Relaxed surfaces of Y4Sb3 (I-43d)

Miller indices refer to the conventional cell with roughly a = 8.9 Å. A slab's termination, or an adsorbate's site, needn't be the most stable one. Unless it was free, the lattice is the bulk crystal's, which may come from another functional.

A (100) slab (36 Sb and 48 Y atoms, net moment 32.4 μB), relaxed in r2SCAN+rVV10 with the first 32 atoms held:
84
Lattice="9.1899 0 0 0 18.3798 0 0 0 29.0849" pbc="T T F"
Y 7.556 1.634 12.245
Y 6.229 7.556 12.245
Y 7.556 10.824 12.245
Y 6.229 16.746 12.245
Sb 6.892 4.595 12.73
Sb 6.892 13.785 12.73
Y 3.931 3.931 13.215
Y 0.664 5.258 13.215
Y 3.931 13.121 13.215
Y 0.664 14.448 13.215
Sb 1.149 2.297 13.879
Sb 3.446 6.892 13.879
Sb 1.149 11.487 13.879
Sb 3.446 16.082 13.879
Y 3.931 0.664 14.542
Y 0.664 8.526 14.542
Y 3.931 9.853 14.542
Y 0.664 17.716 14.542
Sb 6.892 0 15.028
Sb 6.892 9.19 15.028
Y 7.556 2.961 15.513
Y 6.229 6.229 15.513
Y 7.556 12.151 15.513
Y 6.229 15.419 15.513
Sb 4.595 3.446 16.176
Sb 0 5.744 16.176
Sb 4.595 12.636 16.176
Sb 0 14.934 16.176
Y 1.634 2.961 16.84
Y 2.961 6.229 16.84
Y 1.634 12.151 16.84
Y 2.961 15.419 16.84
Y 3.101 6.209 7.995
Y 3.101 15.399 7.995
Sb 2.341 9.128 8.124
Sb 2.341 18.318 8.124
Y 5.221 0.572 8.791
Y 8.63 8.554 8.753
Y 5.221 9.762 8.791
Y 8.63 17.744 8.753
Sb 5.959 6.804 9.041
Sb 5.959 15.994 9.041
Sb 7.857 2.294 9.134
Sb 7.857 11.484 9.134
Y 5.311 3.908 10.042
Y 8.579 5.179 9.991
Y 5.311 13.098 10.042
Y 8.579 14.369 9.991
Sb 2.347 4.633 10.506
Sb 2.347 13.823 10.506
Y 1.584 1.724 10.659
Y 1.584 10.914 10.659
Y 2.95 7.595 10.942
Y 2.95 16.785 10.942
Sb 4.539 1.147 11.624
Sb 0.002 8.056 11.619
Sb 4.539 10.337 11.624
Sb 0.002 17.245 11.619
Sb 2.297 0 17.327
Sb 2.297 9.189 17.327
Y 5.236 0.646 17.68
Y 8.548 8.546 17.68
Y 5.236 9.836 17.68
Y 8.548 17.735 17.68
Sb 7.903 2.363 18.658
Sb 5.878 6.827 18.657
Sb 7.903 11.553 18.658
Sb 5.878 16.017 18.657
Y 5.125 3.783 19.187
Y 8.655 5.409 19.186
Y 5.125 12.973 19.187
Y 8.655 14.599 19.186
Sb 2.296 4.597 19.549
Sb 2.296 13.787 19.549
Y 1.455 1.613 20.007
Y 3.138 7.581 20.009
Y 1.455 10.803 20.007
Y 3.138 16.771 20.009
Y 6.89 0 20.507
Y 6.89 9.19 20.507
Sb 4.266 1.193 20.857
Sb 0.326 8 20.857
Sb 4.266 10.382 20.857
Sb 0.326 17.19 20.857

A (100) slab (18 Sb and 24 Y atoms, net moment 15.1 μB), relaxed in r2SCAN+rVV10 with the first 17 atoms held:
42
Lattice="9.1899 0 0 0 9.1899 0 0 0 28.5996" pbc="T T F"
Y 1.634 6.229 11.76
Y 7.556 7.556 11.76
Sb 4.595 6.892 12.245
Y 3.931 0.664 12.73
Y 5.258 3.931 12.73
Sb 6.892 1.149 13.394
Sb 2.297 3.446 13.394
Y 0.664 0.664 14.057
Y 8.526 3.931 14.057
Sb 0 6.892 14.542
Y 2.961 6.229 15.028
Y 6.229 7.556 15.028
Sb 3.446 0 15.691
Sb 5.744 4.595 15.691
Y 6.229 1.634 16.355
Y 2.961 2.961 16.355
Sb 0 2.297 16.84
Sb 0 2.297 7.707
Y 8.636 5.15 8.293
Y 0.553 8.635 8.293
Sb 2.323 6.022 8.66
Sb 6.867 7.763 8.66
Y 5.181 5.241 9.54
Y 4.009 8.544 9.54
Sb 4.595 2.297 10.013
Y 7.484 1.622 10.231
Y 1.706 2.973 10.231
Sb 1.133 0.046 11.147
Sb 8.056 4.549 11.147
Y 8.551 5.267 17.367
Y 0.639 8.518 17.367
Sb 2.383 5.775 17.947
Sb 6.807 8.01 17.947
Y 5.33 5.17 18.767
Y 3.86 8.615 18.767
Sb 4.595 2.297 19.067
Y 7.534 1.655 19.57
Y 1.656 2.94 19.57
Sb 1 0.048 20.44
Sb 8.19 4.547 20.44
Y 1.597 6.294 20.723
Y 7.593 7.491 20.723

A (310) slab (24 Sb and 32 Y atoms, net moment 22.9 μB), relaxed in r2SCAN+rVV10 with the first 24 atoms held:
56
Lattice="9.1899 0 0 -4.595 14.5305 0 0 0 26.1415" pbc="T T F"
Y 3.931 6.846 10.807
Y 1.634 14.111 10.807
Sb 1.149 5.086 10.919
Y 3.931 3.326 11.032
Y -2.961 10.591 11.032
Y 0.664 8.105 11.226
Sb 6.892 2.543 11.283
Sb 4.595 13.441 11.283
Y -1.634 13.691 12.066
Sb 3.446 9.445 12.372
Y -1.634 5.198 12.679
Sb 2.297 1.816 13.462
Sb 4.595 5.449 13.462
Y 0.664 10.785 13.519
Y 8.526 1.033 13.713
Y 6.229 8.299 13.713
Sb 1.149 13.804 13.825
Y 1.634 4.779 13.938
Y 3.931 12.044 13.938
Y 5.258 2.292 14.132
Sb 0 7.629 14.189
Sb -2.297 11.261 14.189
Y 2.961 7.879 14.972
Sb -1.149 3.633 15.279
Sb -0.118 2.672 7.624
Sb 2.171 13.422 7.692
Y 5.2 7.952 7.91
Sb -3.293 10.983 7.883
Y 1.83 5.053 8.036
Y -0.674 12.688 8.147
Y 6.177 1.876 8.206
Sb 4.781 4.796 8.233
Sb 2.172 8.124 8.326
Y -0.736 9.127 8.276
Y -4.135 14.036 8.294
Y -1.555 4.989 9.194
Sb 3.309 0.813 9.361
Y 2.968 10.901 9.414
Y 0.635 2.067 10.64
Sb -2.293 7.633 10.593
Sb 0.06 11.21 10.606
Y -1.738 13.943 15.604
Sb 2.451 10.568 16.341
Y 5.179 4.955 16.458
Y 1.618 2.593 16.584
Y -0.54 9.744 16.583
Sb 4.516 14.283 16.593
Y -0.634 6.191 16.812
Y 1.493 13.409 16.85
Sb 5.924 8.014 16.961
Sb 2.286 5.539 17.149
Y 5.439 11.215 17.061
Sb 4.535 1.738 17.165
Y 7.434 2.127 17.689
Sb -1.095 12.272 18.099
Y 3.121 8.234 18.18

A (211) slab (18 Sb and 24 Y atoms, net moment 15.5 μB), relaxed in r2SCAN+rVV10 with the first 18 atoms held:
42
Lattice="7.9587 0 0 0 12.9965 0 0 0 26.3047" pbc="T T F"
Y 3.596 0 11.151
Y 7.576 6.498 11.151
Y 4.923 8.809 11.402
Y 0.943 10.686 11.402
Y 2.476 3.249 11.944
Y 6.455 3.249 11.944
Sb 0.663 0.812 12.412
Sb 4.643 5.686 12.412
Y 2.27 7.437 13.278
Y 6.249 12.058 13.278
Sb 7.295 8.935 13.35
Sb 3.316 10.56 13.35
Sb 4.643 1.625 13.819
Sb 0.663 4.874 13.819
Y 2.27 0 14.903
Y 6.249 6.498 14.903
Y 7.576 2.311 15.154
Y 3.596 4.187 15.154
Y 2.339 2.127 7.903
Y 6.318 4.372 7.903
Y 7.874 9.638 8.429
Y 3.894 9.856 8.429
Sb 5.84 7.371 8.488
Sb 1.861 12.124 8.488
Y 7.543 0.931 9.554
Sb 4.687 2.476 9.617
Sb 0.708 4.023 9.617
Y 3.563 5.567 9.554
Sb 2.02 8.134 10.102
Sb 5.999 11.361 10.102
Y 1.113 9.673 15.904
Y 5.093 9.822 15.904
Sb 3.233 7.295 16.12
Sb 7.213 12.2 16.12
Y 4.815 0.955 17.009
Y 0.836 5.543 17.009
Sb 2.082 2.577 17.197
Sb 6.061 3.921 17.197
Sb 7.123 8.095 17.642
Sb 3.144 11.4 17.642
Y 0.922 0.164 18.28
Y 4.901 6.334 18.28

A (321) slab (30 Sb and 40 Y atoms, net moment 26.4 μB), relaxed in r2SCAN+rVV10 with the first 31 atoms held:
70
Lattice="7.9587 0 0 -2.6529 19.8525 0 0 0 28.9992" pbc="T T F"
Sb 0.663 14.712 11.996
Y 4.923 6.271 12.208
Y 3.596 16.197 12.208
Sb 4.643 3.013 12.61
Y 0.943 8.114 12.562
Y 3.596 10.43 12.753
Sb 1.99 18.612 13.224
Sb 0.663 1.95 13.838
Y 2.27 4.569 13.79
Y -0.383 16.812 13.981
Sb -0.663 6.027 14.145
Sb 0.663 10.99 14.145
Y -1.504 13.471 14.145
Y 2.476 13.471 14.145
Sb 3.316 7.622 14.452
Y 6.249 9.107 14.664
Y 4.923 19.033 14.664
Y 3.596 1.024 15.018
Sb 4.643 15.776 15.066
Y 6.249 3.34 15.209
Sb 4.643 11.522 15.68
Y 2.27 17.331 16.246
Sb 0.663 14.712 16.294
Y 2.27 9.721 16.437
Sb 3.316 3.9 16.601
Y 1.149 6.381 16.601
Y 5.129 6.381 16.601
Sb -0.663 18.789 16.601
Sb 5.969 0.532 16.908
Y 0.943 2.017 17.12
Y -0.383 11.943 17.12
Y 6.3 2.575 8.128
Sb 3.468 15.982 8.92
Y 4.695 18.759 8.981
Sb 5.781 5.45 9.073
Sb 4.53 0.384 9.164
Sb 0.75 1.785 9.51
Y -0.094 7.678 9.451
Y 3.871 7.919 9.506
Y 3.514 3.402 9.835
Y 2.353 13.339 9.902
Sb 1.853 10.141 9.959
Y -1.741 15.214 10.142
Y 1.046 17.461 10.245
Sb 2.016 5.872 10.8
Y -0.386 4.061 11.381
Sb 5.998 9.032 11.422
Y -0.427 11.653 11.354
Sb -1.949 18.036 11.631
Y 2.503 0.654 11.729
Y 6.463 0.706 11.676
Sb 4.673 13.116 11.733
Sb -0.748 8.723 17.474
Y 3.617 13.786 17.479
Y -1.719 16.094 17.63
Sb 7.228 4.507 18.141
Y 4.799 10.218 18.676
Y 4.936 2.607 18.796
Sb 3.194 7.496 18.863
Sb 3.245 16.691 19.051
Y 1.101 19.029 19.126
Sb 2.093 11.778 19.156
Y 5.246 19.141 19.157
Y 2.09 4.584 19.388
Sb 6.066 13.1 19.435
Y 0.847 14.73 19.495
Y 0.947 9.191 19.764
Sb 2.151 1.602 19.98
Sb -0.779 17.129 20.609
Y 4.958 15.303 20.922

A (411) slab (30 Sb and 40 Y atoms, net moment 28.5 μB), relaxed in r2SCAN+rVV10 with the first 28 atoms held:
70
Lattice="12.9965 0 0 -6.4982 13.7849 0 0 0 26.6113" pbc="T T F"
Sb -4.061 12.253 11.254
Y 6.498 3.727 11.38
Y 3.249 5.021 11.837
Sb 5.686 6.892 11.795
Y 10.686 2.519 11.982
Y 7.437 9.411 11.982
Sb 4.874 11.104 12.066
Sb -2.437 8.424 12.337
Y 6.498 13.683 12.463
Y 3.249 1.192 12.921
Sb 0.812 3.063 12.878
Y -0.938 5.582 13.065
Sb 1.625 7.275 13.149
Y 2.311 12.474 13.065
Sb 8.935 4.595 13.42
Y 0 9.853 13.546
Y -3.249 11.147 14.004
Sb -0.812 13.019 13.962
Y 7.437 1.753 14.148
Y 4.187 8.645 14.148
Sb 4.874 3.446 14.232
Sb 10.56 0.766 14.503
Y 6.498 6.024 14.629
Sb 7.311 9.19 15.045
Y -3.249 7.318 15.087
Y 2.311 4.816 15.231
Y 5.56 11.709 15.231
Sb -4.874 13.402 15.315
Y 4.294 3.984 8.008
Sb 7.262 4.569 8.433
Y 9.618 2.723 8.848
Y 5.623 7.067 8.843
Sb 8.055 8.848 8.844
Y 2.255 0.271 8.866
Sb 2.532 6.252 8.976
Y 6.485 11.423 9.334
Sb 12.157 0.754 9.395
Y 0.94 3.367 9.79
Y -2.435 10.161 9.842
Y 3.216 12.617 9.821
Sb -1.616 4.918 9.934
Sb 4.037 2.239 10.273
Y 0.015 7.479 10.341
Sb 0.73 10.65 10.417
Y 8.868 6.373 10.629
Y 3.232 8.832 10.793
Y -0.923 13.237 10.908
Sb 8.118 1.12 11.038
Sb 2.381 10.806 15.568
Y 0.009 2.198 15.676
Sb -0.819 5.355 16.063
Y 4.206 0.948 16.327
Y 0.913 7.939 16.26
Sb -1.628 9.577 16.259
Y 9.63 3.475 16.429
Sb 3.888 6.926 16.866
Y -0.127 12.081 17.05
Sb 7.248 1.434 17.277
Y 5.591 4.096 17.301
Y -4.156 10.9 17.3
Y 3.371 13.522 17.344
Sb 8.097 5.872 17.438
Y 6.404 8.311 17.713
Sb 2.598 3.007 17.832
Y 3.303 9.782 18.144
Y 1.104 0.222 18.432
Sb 5.846 11.404 18.393
Sb 11.501 1.995 18.555
Y 0.166 4.365 18.594
Sb -2.54 12.932 18.79
